Relaxed structures from a DFT study of an O vacancy near the interface of SiO2 on the polar faces of 4H-SiC

They can include metastable forms and reference structures, such as a clean host or a free molecule. Learned potentials proposed many of the starting structures, and made any amorphous part.

A periodic cell (C91H8O62Si120, charge -1, net moment 1 μB), relaxed in HSE06:
281
Lattice="11.0972 0 0 -0.4268 11.089 0 -0.8096 0.6209 25.9901" pbc="T T T"
C 4.054 4.644 0.526
C 4.933 1.637 0.662
C 1 5.36 0.744
C 6.156 6.866 0.724
C 3.168 7.636 0.651
C 8.271 9.037 0.721
C 10.845 0.124 0.781
C 7.949 1.038 0.764
C 1.88 2.4 0.755
C 9.993 3.059 0.773
C 7.023 3.895 0.802
C 9.195 6.062 0.814
C 0.181 8.301 0.821
C 5.302 9.819 0.803
C 2.312 10.575 0.773
Si 3.618 2.91 1.238
Si 2.697 5.855 1.171
Si 0.609 3.671 1.293
Si 5.727 5.134 1.311
Si 4.87 8.086 1.35
Si 7.03 10.327 1.294
Si 1.453 0.686 1.385
Si 6.592 2.181 1.371
Si 8.736 4.327 1.4
Si -0.181 6.556 1.411
Si 7.869 7.314 1.353
Si 1.889 8.826 1.353
Si 9.985 9.505 1.387
Si 4.029 11.049 1.372
Si 9.631 1.383 1.501
C 3.618 2.907 3.168
C 0.615 3.622 3.231
C 5.73 5.12 3.213
C 2.776 5.86 3.154
C 7.877 7.325 3.242
C 4.881 8.08 3.235
C 1.905 8.815 3.244
C 7.033 10.318 3.209
C 1.467 0.68 3.266
C 9.6 1.399 3.339
C 6.59 2.159 3.256
C 8.735 4.361 3.276
C -0.228 6.59 3.296
C 9.998 9.532 3.27
C 4.033 11.043 3.252
Si 5.305 3.397 3.847
Si 2.332 4.144 3.805
Si 4.45 6.348 3.838
Si 1.496 7.072 3.846
Si 6.594 8.575 3.839
Si 6.169 0.435 3.867
Si 3.181 1.19 3.855
Si 0.212 1.922 3.904
Si 8.299 2.642 3.893
Si 10.454 4.857 3.876
Si 7.441 5.6 3.856
Si 9.587 7.808 3.887
Si 3.605 9.312 3.868
Si 0.618 10.036 3.879
Si 8.728 10.761 3.9
C 2.342 4.132 5.731
C 4.461 6.352 5.745
C 6.591 8.572 5.743
C 6.168 0.423 5.761
C 3.184 1.18 5.762
C 0.201 1.907 5.79
C 8.296 2.638 5.777
C 5.311 3.388 5.751
C 10.445 4.856 5.768
C 7.444 5.602 5.752
C 1.495 7.082 5.751
C 9.583 7.817 5.777
C 3.608 9.31 5.766
C 0.621 10.038 5.778
C 8.724 10.763 5.784
Si 1.48 0.678 6.395
Si 9.581 1.404 6.379
Si 6.585 2.145 6.375
Si 3.609 2.902 6.38
Si 0.641 3.637 6.371
Si 8.732 4.368 6.366
Si 5.732 5.119 6.361
Si 2.764 5.85 6.374
Si -0.215 6.585 6.361
Si 7.866 7.334 6.36
Si 4.887 8.074 6.372
Si 1.907 8.803 6.384
Si 10.01 9.538 6.395
Si 7.016 10.284 6.393
Si 4.035 11.033 6.387
C 5.728 5.117 8.247
C -0.211 6.588 8.245
C 7.862 7.339 8.24
C 1.479 0.677 8.291
C 9.578 1.397 8.256
C 6.581 2.132 8.261
C 3.613 2.892 8.285
C 0.646 3.634 8.256
C 8.732 4.363 8.25
C 2.76 5.847 8.28
C 4.887 8.072 8.27
C 1.907 8.804 8.28
C 10.012 9.542 8.283
C 7.014 10.287 8.289
C 4.034 11.028 8.288
Si 10.042 3.112 8.843
Si 6.993 3.864 8.831
Si 9.164 6.121 8.819
Si 7.875 0.924 8.91
Si 4.882 1.659 8.935
Si 1.91 2.408 8.918
Si 4.034 4.614 8.912
Si 1.053 5.352 8.904
Si 6.164 6.838 8.885
Si 3.188 7.571 8.911
Si 0.198 8.306 8.895
Si 8.297 9.052 8.898
Si 5.308 9.791 8.919
Si 2.331 10.529 8.91
Si -0.663 11.273 8.902
C 10.053 3.097 10.706
C 6.983 3.851 10.684
C 9.162 6.125 10.669
C 7.878 0.927 10.823
C 1.908 2.414 10.828
C 4.038 4.613 10.822
C 1.052 5.346 10.817
C 6.165 6.834 10.784
C 3.192 7.571 10.819
C 0.194 8.299 10.788
C 8.295 9.05 10.795
C 5.308 9.789 10.825
C 2.327 10.529 10.802
C -0.668 11.279 10.797
C 4.879 1.655 10.867
Si 8.733 4.358 11.085
Si 1.472 0.679 11.403
Si 9.587 1.429 11.448
Si 6.605 2.168 11.445
Si 5.771 5.096 11.382
Si 2.764 5.847 11.448
Si -0.257 6.564 11.389
Si 7.882 7.302 11.38
Si 1.896 8.803 11.412
Si 10.013 9.546 11.388
Si 7.02 10.284 11.434
Si 3.6 2.905 11.496
Si 0.603 3.625 11.451
Si 4.9 8.064 11.458
Si 4.021 11.002 11.476
C 8.739 4.339 12.809
C 1.475 0.679 13.262
C 5.817 5.082 13.263
C -0.285 6.532 13.291
C 7.9 7.269 13.276
C 1.877 8.797 13.289
C 10.015 9.559 13.258
C 7.019 10.281 13.325
C 9.582 1.453 13.428
C 6.62 2.179 13.378
C 0.562 3.626 13.406
C 2.783 5.86 13.354
C 4.918 8.056 13.402
C 4.017 10.981 13.401
C 3.581 2.922 13.461
Si 10.193 4.793 13.837
Si 7.638 5.437 13.784
Si 9.596 7.814 13.836
Si 8.355 2.882 13.867
Si 4.555 6.299 13.915
Si 1.419 7.072 13.887
Si 0.616 10.046 13.877
Si 8.728 10.774 13.925
Si 6.168 0.43 13.96
Si 3.158 1.147 13.96
Si 0.224 1.873 13.989
Si 5.348 3.416 13.954
Si 2.244 4.198 14.036
Si 6.664 8.526 13.953
Si 3.554 9.215 14.029
C 8.718 4.408 15.126
H 1.259 7.143 15.335
O 4.793 6.161 15.544
O 9.541 7.939 15.466
O 0.665 10.21 15.522
O 6.061 0.441 15.576
O 2.946 1.023 15.591
O 5.513 3.63 15.585
O 6.993 8.556 15.584
O 3.324 8.939 15.648
O 8.735 10.506 15.556
O 0.425 1.654 15.65
O 1.988 4.484 15.653
Si 8.488 8.995 16.119
Si 1.522 0.537 16.217
H 8.7 4.447 16.211
Si 5.183 4.914 16.511
Si 6.212 0.741 17.141
H 10.387 1.763 17.079
Si 2.396 5.133 17.088
O 2.438 6.748 17.079
Si 3.071 8.243 17.106
O 7.441 1.765 17.325
O 3.876 4.57 17.393
O 6.264 5.276 17.648
O 4.877 1.45 17.737
O 8.751 8.926 17.685
O 4.527 8.181 17.79
O 1.208 11.475 17.818
O 10.007 1.533 17.936
O 6.06 10.396 17.852
O 2.074 9.088 18.059
O 1.508 4.592 18.323
Si 8.599 2.136 18.389
O 8.701 3.757 18.517
Si 5.571 9.062 18.635
O 8.936 6.457 18.701
Si 8.386 7.967 18.93
Si 1.468 10.305 18.941
O 6.775 8.064 19.033
Si 4.543 2.208 19.134
Si 5.869 5.028 19.242
O 2.985 2.606 19.262
O 5.478 3.474 19.395
Si 8.686 5.054 19.49
Si 1.88 3.71 19.648
H 4.817 5.921 19.714
O 0.071 9.991 19.675
O 8.172 1.42 19.773
O 4.858 9.552 19.981
O 7.209 5.219 20.127
O 0.522 2.999 20.161
O 2.51 10.652 20.151
O 4.951 1.157 20.278
O 9.05 8.564 20.256
O 9.778 4.829 20.646
Si 4.055 10.759 20.67
Si 10.093 9.647 20.838
O 2.429 4.646 20.876
Si 8.672 1.129 21.279
Si -0.516 3.571 21.283
O 9.239 10.937 21.311
O 9.549 2.423 21.709
O 1.033 6.661 21.781
O -0.253 8.962 22.092
O 7.343 0.914 22.196
Si 1.645 5.217 22.189
O 4.519 10.671 22.215
O 0.421 4.163 22.475
Si 0.182 7.585 22.813
Si 5.621 11.518 23.072
O 9.99 6.75 23.309
O 2.513 5.454 23.529
O 5.212 1.563 23.824
O 8.589 4.422 24.075
O 1.173 7.883 24.059
O 9.689 2.03 24.328
O 4.137 3.704 24.254
O 5.046 6.01 24.324
O 3.941 8.219 24.303
O 6.679 8.244 24.318
O 2.341 10.113 24.345
O 6.163 10.643 24.297
O -0.013 11.296 24.349
O 2.637 1.582 24.379
O 8.708 10.381 24.363
Si 9.623 5.715 24.547
Si 3.669 5.17 24.64
Si 4.087 2.205 24.768
Si 2.436 8.566 24.799
Si 5.312 7.521 24.851
Si 7.316 9.672 24.86
Si 1.487 11.334 24.924
Si 9.614 11.648 24.912
Si 8.708 3.123 25.043
O 7.389 2.118 25.373
O 8.561 6.692 25.381
H 1.016 3.01 25.648
H 6.249 4.507 25.698
H -0.647 8.869 25.717
H 4.466 10.447 25.7

A periodic cell (C91H8O62Si120, charge -2), relaxed in HSE06:
281
Lattice="11.0972 0 0 -0.4268 11.089 0 -0.8096 0.6209 25.9901" pbc="T T T"
C 4.053 4.642 0.544
C 4.928 1.633 0.659
C 9.993 3.068 0.746
C 6.148 6.862 0.734
C 3.156 7.629 0.672
C 8.267 9.037 0.727
C 10.84 0.131 0.78
C 7.939 1.037 0.786
C 1.885 2.387 0.762
C 7.021 3.895 0.817
C 1.036 5.357 0.833
C 9.208 6.052 0.807
C 0.177 8.298 0.835
C 5.296 9.815 0.811
C 2.304 10.573 0.776
Si 3.55 2.887 1.209
Si 2.7 5.844 1.209
Si 0.67 3.633 1.254
Si 5.716 5.125 1.323
Si 7.871 7.309 1.344
Si 7.023 10.327 1.304
Si 1.468 0.75 1.356
Si 6.575 2.18 1.379
Si 8.745 4.319 1.396
Si -0.158 6.538 1.418
Si 4.86 8.083 1.356
Si 1.883 8.833 1.362
Si 9.988 9.514 1.388
Si 4.017 11.051 1.366
Si 9.638 1.393 1.492
C 3.632 2.908 3.185
C 0.607 3.62 3.249
C 5.733 5.12 3.228
C 2.792 5.861 3.19
C 7.88 7.322 3.241
C 4.88 8.08 3.245
C 7.031 10.317 3.219
C 1.462 0.666 3.277
C 9.602 1.404 3.338
C 6.588 2.16 3.268
C 8.737 4.362 3.278
C -0.233 6.593 3.312
C 1.903 8.813 3.256
C 9.996 9.534 3.276
C 4.03 11.043 3.256
Si 3.173 1.196 3.847
Si 2.331 4.133 3.8
Si 1.498 7.067 3.85
Si 6.595 8.574 3.837
Si 6.163 0.436 3.867
Si 0.221 1.922 3.9
Si 8.301 2.643 3.889
Si 5.3 3.396 3.854
Si 10.461 4.852 3.875
Si 7.444 5.597 3.854
Si 4.455 6.347 3.853
Si 9.588 7.809 3.887
Si 3.602 9.314 3.869
Si 0.618 10.04 3.88
Si 8.73 10.767 3.895
C 2.343 4.13 5.742
C 6.593 8.572 5.747
C 6.168 0.423 5.767
C 3.184 1.178 5.769
C 0.201 1.903 5.799
C 8.298 2.639 5.781
C 5.316 3.39 5.767
C 10.443 4.857 5.779
C 7.447 5.603 5.759
C 4.467 6.353 5.762
C 1.495 7.08 5.762
C 9.581 7.819 5.785
C 3.608 9.31 5.774
C 0.62 10.032 5.789
C 8.724 10.765 5.787
Si 1.48 0.676 6.392
Si 9.584 1.405 6.377
Si 6.587 2.146 6.375
Si 3.61 2.9 6.378
Si 0.641 3.635 6.366
Si 8.734 4.369 6.366
Si 5.736 5.118 6.366
Si 2.764 5.847 6.374
Si -0.216 6.585 6.36
Si 7.867 7.335 6.36
Si 4.888 8.075 6.374
Si 1.906 8.802 6.385
Si 10.01 9.539 6.394
Si 7.017 10.285 6.39
Si 4.033 11.034 6.386
C 7.862 7.338 8.246
C 1.48 0.677 8.297
C 9.578 1.397 8.262
C 6.583 2.131 8.268
C 3.615 2.891 8.292
C 0.646 3.634 8.262
C 8.733 4.362 8.258
C 5.731 5.117 8.258
C 2.761 5.847 8.287
C -0.211 6.588 8.251
C 4.889 8.073 8.278
C 1.909 8.804 8.288
C 10.012 9.543 8.29
C 7.016 10.286 8.293
C 4.035 11.028 8.294
Si 10.044 3.111 8.843
Si 6.994 3.862 8.834
Si 9.165 6.12 8.82
Si 7.877 0.924 8.91
Si 4.883 1.658 8.934
Si 1.911 2.408 8.917
Si 4.035 4.614 8.913
Si 1.054 5.351 8.902
Si 6.165 6.838 8.887
Si 3.19 7.571 8.911
Si 0.199 8.306 8.895
Si 8.298 9.052 8.898
Si 5.31 9.792 8.919
Si 2.332 10.53 8.911
Si -0.662 11.273 8.902
C 10.054 3.096 10.711
C 6.984 3.85 10.69
C 9.163 6.124 10.674
C 7.88 0.926 10.829
C 1.909 2.413 10.833
C 4.039 4.612 10.828
C 1.053 5.346 10.821
C 6.167 6.835 10.79
C 3.194 7.572 10.825
C 0.195 8.299 10.793
C 8.296 9.049 10.8
C 5.31 9.79 10.83
C 2.328 10.529 10.807
C -0.667 11.278 10.802
C 4.881 1.654 10.872
Si 8.734 4.357 11.086
Si 1.473 0.68 11.403
Si 9.589 1.429 11.448
Si 6.607 2.167 11.446
Si 0.605 3.625 11.45
Si 5.772 5.096 11.383
Si 2.765 5.847 11.447
Si -0.256 6.564 11.389
Si 7.883 7.302 11.381
Si 1.898 8.803 11.413
Si 10.014 9.546 11.389
Si 7.021 10.284 11.435
Si 3.602 2.904 11.495
Si 4.902 8.065 11.458
Si 4.022 11.002 11.475
C 8.741 4.339 12.812
C 1.476 0.679 13.265
C 5.819 5.082 13.267
C -0.284 6.532 13.294
C 7.902 7.269 13.28
C 1.879 8.798 13.292
C 10.016 9.559 13.262
C 7.021 10.281 13.328
C 9.583 1.453 13.432
C 6.622 2.178 13.384
C 0.564 3.627 13.41
C 2.785 5.86 13.357
C 4.92 8.057 13.405
C 4.018 10.982 13.403
C 3.583 2.922 13.465
Si 10.195 4.793 13.838
Si 7.64 5.437 13.785
Si 9.597 7.814 13.838
Si 8.357 2.882 13.869
Si 4.556 6.299 13.915
Si 1.421 7.072 13.888
Si 0.618 10.046 13.878
Si 8.729 10.774 13.926
Si 6.169 0.429 13.96
Si 3.16 1.148 13.961
Si 0.225 1.874 13.99
Si 5.349 3.416 13.956
Si 2.247 4.198 14.036
Si 6.665 8.526 13.953
Si 3.556 9.217 14.029
C 8.722 4.407 15.129
H 1.261 7.143 15.336
O 4.796 6.165 15.546
O 9.541 7.939 15.47
O 0.666 10.21 15.525
O 6.058 0.431 15.578
O 2.947 1.023 15.593
O 5.513 3.631 15.589
O 6.992 8.556 15.586
O 8.735 10.505 15.559
O 0.426 1.655 15.654
O 1.993 4.485 15.655
O 3.328 8.943 15.651
Si 8.487 8.994 16.119
Si 1.523 0.537 16.218
H 8.706 4.446 16.214
Si 5.186 4.918 16.512
Si 6.211 0.738 17.139
H 10.387 1.764 17.076
Si 2.4 5.137 17.087
O 2.443 6.752 17.079
Si 3.075 8.247 17.107
O 7.442 1.761 17.315
O 3.88 4.577 17.396
O 6.268 5.28 17.649
O 4.878 1.452 17.732
O 8.747 8.925 17.686
O 4.528 8.184 17.796
O 1.21 11.477 17.819
O 10.005 1.531 17.931
O 6.058 10.397 17.859
O 2.076 9.091 18.059
O 1.51 4.598 18.319
Si 8.595 2.13 18.384
O 8.694 3.753 18.507
Si 5.569 9.065 18.645
O 8.932 6.454 18.692
Si 8.385 7.965 18.93
Si 1.468 10.307 18.943
O 6.774 8.066 19.04
Si 4.547 2.208 19.132
Si 5.875 5.026 19.243
O 2.994 2.616 19.255
O 5.489 3.471 19.389
Si 8.689 5.05 19.482
Si 1.886 3.717 19.646
H 4.821 5.916 19.718
O 0.07 9.988 19.668
O 8.164 1.41 19.762
O 4.853 9.554 19.989
O 0.53 2.989 20.136
O 7.215 5.218 20.126
O 2.509 10.656 20.151
O 4.952 1.155 20.27
O 9.057 8.555 20.253
O 9.788 4.819 20.627
Si 4.052 10.763 20.682
Si 10.095 9.645 20.838
O 2.426 4.657 20.87
Si 8.664 1.122 21.273
Si -0.505 3.556 21.262
O 9.234 10.933 21.294
O 9.548 2.418 21.677
O 0.993 6.642 21.788
O -0.248 8.965 22.086
O 7.337 0.906 22.181
Si 1.641 5.212 22.198
O 4.511 10.682 22.222
O 0.425 4.142 22.45
Si 0.131 7.569 22.811
Si 5.617 11.533 23.081
O 9.863 6.771 23.192
O 2.51 5.465 23.524
O 5.236 1.605 23.807
O 8.437 4.399 24.039
O 1.099 7.827 24.082
O 2.688 1.513 24.323
O 9.609 2.022 24.291
O 4.105 3.703 24.25
O 5.028 6.007 24.332
O 3.892 8.199 24.314
O 6.654 8.243 24.335
O 2.249 10.064 24.341
O 6.153 10.643 24.294
O -0.033 11.331 24.334
Si 9.452 5.695 24.365
O 8.697 10.383 24.367
H -0.408 5.023 24.707
Si 3.646 5.164 24.666
Si 4.081 2.202 24.768
Si 2.377 8.531 24.817
Si 5.277 7.519 24.865
Si 7.307 9.677 24.87
Si 1.465 11.34 24.927
Si 9.601 11.671 24.916
Si 8.655 3.114 25.04
O 7.345 2.114 25.39
O 8.611 6.67 25.371
H 6.234 4.504 25.712
H -0.647 8.869 25.731
H 4.456 10.438 25.708

A periodic cell (C91H8O62Si120, charge +2), relaxed in HSE06:
281
Lattice="11.0972 0 0 -0.4268 11.089 0 -0.8096 0.6209 25.9901" pbc="T T T"
C 4.07 4.634 0.516
C 4.931 1.633 0.65
C 3.166 7.633 0.647
C 1.895 2.38 0.733
C 9.996 3.078 0.726
C 6.148 6.866 0.706
C 8.266 9.039 0.702
C 2.314 10.56 0.749
C 10.843 0.127 0.754
C 7.945 1.041 0.755
C 7.028 3.89 0.782
C 9.186 6.06 0.825
C 0.179 8.305 0.805
C 5.298 9.823 0.78
C 1.061 5.346 1.063
Si 3.634 2.894 1.244
Si 2.835 5.878 1.214
Si 0.605 3.555 1.33
Si 5.742 5.133 1.312
Si 4.879 8.101 1.346
Si 7.02 10.326 1.293
Si 1.458 0.659 1.377
Si 6.582 2.175 1.374
Si 8.723 4.313 1.404
Si 7.838 7.341 1.352
Si 1.893 8.832 1.362
Si 9.97 9.518 1.383
Si 4.028 11.046 1.368
Si 9.625 1.366 1.495
Si -0.236 6.63 1.468
C 1.466 0.678 3.249
C 6.587 2.159 3.244
C 3.616 2.905 3.159
C 0.617 3.636 3.238
C 5.728 5.119 3.199
C 2.748 5.853 3.17
C 7.873 7.326 3.225
C 4.877 8.083 3.22
C 1.901 8.816 3.237
C 7.029 10.321 3.196
C 4.029 11.042 3.24
C 9.598 1.406 3.319
C 8.733 4.364 3.258
C -0.23 6.591 3.318
C 9.993 9.537 3.255
Si 2.345 4.125 3.833
Si 4.473 6.36 3.846
Si 6.589 8.584 3.847
Si 6.163 0.435 3.873
Si 3.183 1.184 3.863
Si 0.205 1.894 3.912
Si 8.29 2.64 3.9
Si 5.305 3.393 3.857
Si 10.435 4.855 3.9
Si 7.436 5.604 3.864
Si 1.494 7.095 3.877
Si 9.563 7.832 3.903
Si 3.604 9.319 3.879
Si 0.613 10.038 3.889
Si 8.719 10.764 3.903
C 5.308 3.388 5.743
C 2.338 4.131 5.731
C 7.44 5.604 5.742
C 4.451 6.352 5.733
C 6.588 8.573 5.734
C 6.166 0.423 5.753
C 3.182 1.18 5.755
C 0.199 1.913 5.78
C 8.292 2.641 5.767
C 10.441 4.857 5.766
C 1.489 7.084 5.755
C 9.58 7.818 5.772
C 3.604 9.312 5.76
C 0.618 10.041 5.771
C 8.721 10.767 5.773
Si 1.482 0.679 6.406
Si 9.573 1.406 6.388
Si 6.581 2.143 6.385
Si 3.611 2.897 6.395
Si 0.637 3.637 6.388
Si 8.723 4.368 6.379
Si 5.729 5.114 6.37
Si 2.76 5.851 6.392
Si -0.221 6.589 6.381
Si 7.859 7.335 6.372
Si 4.883 8.08 6.382
Si 1.905 8.812 6.401
Si 10.008 9.546 6.407
Si 7.012 10.287 6.403
Si 4.034 11.035 6.399
C 8.729 4.366 8.245
C 5.723 5.12 8.241
C -0.215 6.589 8.245
C 7.859 7.341 8.236
C 1.476 0.681 8.286
C 9.577 1.4 8.251
C 6.579 2.134 8.257
C 3.611 2.893 8.282
C 0.642 3.637 8.255
C 2.757 5.849 8.277
C 4.884 8.072 8.265
C 1.904 8.806 8.278
C 10.009 9.544 8.279
C 7.012 10.288 8.283
C 4.032 11.03 8.285
Si 6.99 3.864 8.839
Si 9.16 6.123 8.829
Si 7.872 0.925 8.92
Si 4.88 1.659 8.947
Si 1.908 2.409 8.931
Si 10.038 3.113 8.853
Si 4.032 4.615 8.924
Si 1.05 5.354 8.917
Si 6.161 6.84 8.895
Si 3.186 7.574 8.922
Si 0.195 8.31 8.906
Si 8.294 9.055 8.909
Si 5.306 9.793 8.928
Si 2.329 10.532 8.921
Si -0.666 11.275 8.913
C 10.05 3.099 10.707
C 6.98 3.854 10.682
C 9.16 6.127 10.67
C 7.876 0.929 10.822
C 1.905 2.416 10.827
C 4.036 4.615 10.821
C 1.05 5.348 10.817
C 6.163 6.837 10.783
C 3.191 7.574 10.819
C 0.191 8.301 10.788
C 8.293 9.051 10.794
C 5.306 9.791 10.824
C 2.324 10.531 10.8
C -0.671 11.281 10.796
C 4.877 1.657 10.865
Si 8.73 4.36 11.093
Si 1.469 0.682 11.412
Si 5.769 5.099 11.392
Si -0.26 6.567 11.4
Si 7.879 7.305 11.391
Si 1.894 8.805 11.421
Si 10.011 9.549 11.397
Si 7.018 10.286 11.443
Si 9.584 1.431 11.459
Si 6.603 2.17 11.454
Si 3.598 2.907 11.505
Si 0.601 3.627 11.462
Si 2.763 5.849 11.458
Si 4.899 8.066 11.469
Si 4.019 11.004 11.484
C 8.738 4.341 12.814
C 1.473 0.681 13.264
C 5.816 5.084 13.266
C -0.287 6.534 13.294
C 7.899 7.272 13.28
C 1.876 8.799 13.29
C 10.013 9.561 13.261
C 7.018 10.283 13.326
C 9.58 1.456 13.427
C 6.619 2.18 13.379
C 0.561 3.629 13.408
C 2.783 5.862 13.358
C 4.918 8.058 13.404
C 4.016 10.983 13.401
C 3.58 2.924 13.461
Si 10.192 4.796 13.844
Si 7.636 5.44 13.791
Si 9.595 7.817 13.844
Si 8.354 2.883 13.873
Si 4.554 6.3 13.923
Si 1.419 7.075 13.895
Si 0.615 10.048 13.882
Si 8.727 10.777 13.931
Si 6.166 0.431 13.963
Si 3.157 1.149 13.965
Si 0.221 1.875 13.994
Si 5.347 3.417 13.96
Si 2.244 4.198 14.043
Si 6.663 8.529 13.962
Si 3.553 9.217 14.033
C 8.717 4.409 15.128
H 1.256 7.145 15.341
O 9.541 7.944 15.473
O 0.666 10.211 15.524
O 6.057 0.44 15.578
O 2.945 1.027 15.594
O 5.514 3.629 15.589
O 4.795 6.16 15.55
O 6.994 8.562 15.59
O 3.324 8.937 15.648
O 8.736 10.513 15.56
O 0.419 1.655 15.653
O 1.991 4.48 15.659
Si 8.491 9.002 16.123
Si 1.52 0.54 16.216
H 8.7 4.45 16.213
Si 5.185 4.912 16.517
Si 6.216 0.741 17.14
H 10.397 1.745 17.089
Si 2.401 5.133 17.09
O 2.438 6.745 17.083
Si 3.072 8.24 17.104
O 7.446 1.767 17.319
O 3.88 4.569 17.406
O 4.887 1.454 17.748
O 6.268 5.269 17.659
O 8.756 8.935 17.694
O 4.525 8.183 17.795
O 1.2 11.48 17.82
O 6.065 10.4 17.86
O 10.018 1.534 17.952
O 2.071 9.085 18.058
O 1.514 4.594 18.336
Si 8.603 2.135 18.377
O 8.71 3.755 18.533
Si 5.573 9.063 18.631
O 8.943 6.46 18.713
Si 8.382 7.969 18.924
Si 1.471 10.306 18.925
O 6.776 8.064 19.043
Si 4.552 2.209 19.14
Si 5.861 5.033 19.247
O 2.987 2.588 19.276
O 5.47 3.482 19.429
Si 8.674 5.058 19.485
Si 1.888 3.695 19.637
H 4.816 5.934 19.724
O 0.079 9.986 19.685
O 8.169 1.424 19.771
O 4.868 9.55 19.99
O 7.204 5.225 20.143
O 2.504 10.651 20.148
O 0.523 3.005 20.178
O 4.957 1.158 20.293
O 9.046 8.554 20.271
Si 4.049 10.757 20.648
O 9.748 4.838 20.681
Si 10.079 9.661 20.81
O 2.434 4.616 20.896
Si 8.668 1.131 21.263
Si -0.528 3.57 21.27
O 9.24 10.942 21.326
O 9.539 2.427 21.727
O 1.058 6.657 21.783
O -0.282 8.968 22.107
O 7.351 0.911 22.21
Si 1.648 5.189 22.181
O 4.487 10.668 22.214
O 0.382 4.192 22.499
Si 0.215 7.608 22.755
Si 5.607 11.506 23.033
O 9.963 6.687 23.182
O 2.488 5.449 23.553
O 5.24 1.556 23.838
O 8.564 4.391 24.005
Si 9.049 5.885 24.139
O 1.081 7.812 24.117
O 4.139 3.693 24.249
O 9.705 2.046 24.311
O 5.074 5.995 24.313
O 3.9 8.166 24.285
O 6.705 8.2 24.322
O 2.285 10.056 24.31
O 6.129 10.601 24.266
O -0.017 11.295 24.327
O 2.651 1.552 24.366
O 8.696 10.38 24.35
Si 3.682 5.161 24.613
Si 4.095 2.187 24.75
Si 5.294 7.518 24.833
Si 2.4 8.526 24.782
Si 7.298 9.681 24.839
Si 1.485 11.312 24.894
Si 9.615 11.64 24.882
Si 8.7 3.067 25.044
O 7.384 2.11 25.355
O 8.649 6.724 25.384
H 1.031 2.975 25.627
H 6.225 4.486 25.679
H -0.649 8.878 25.702
H 4.465 10.452 25.677
